Relaxed structures from a DFT study of the gas-phase ligand exchange SiF4 + AlCl3 → SiClF3 + AlCl2F

They can include metastable forms and fragments. Learned potentials proposed many of the starting structures.

A free molecule (4 F and 1 Si atoms, singlet), relaxed in ωB97X-D3(BJ):
5
pbc="F F F"
F 0.977 1.175 -0.349
Si 0 0 0
F -1.469 0.417 -0.358
F 0.398 -1.272 -0.825
F 0.094 -0.32 1.532

A free molecule (1 Cl, 3 F and 1 Si atoms, singlet), relaxed in ωB97X-D3(BJ):
5
pbc="F F F"
F -0.364 -0.409 1.501
Si 0.046 -0.048 0.028
F 1.501 0.546 0.044
F 0.053 -1.367 -0.827
Cl -1.236 1.277 -0.747

The reactants' complex (1 Al, 3 Cl, 4 F and 1 Si atoms, singlet), relaxed in ωB97X-D3(BJ):
9
pbc="F F F"
F -1.838 -0.861 -2.034
Si -0.937 -1.021 -0.77
F -1.801 -1.371 0.475
F -0.277 0.439 -0.546
F 0.204 -2.044 -1.036
Al 1.042 1.172 0.841
Cl -0.148 2.673 1.651
Cl 1.152 -0.657 1.86
Cl 2.603 1.669 -0.44
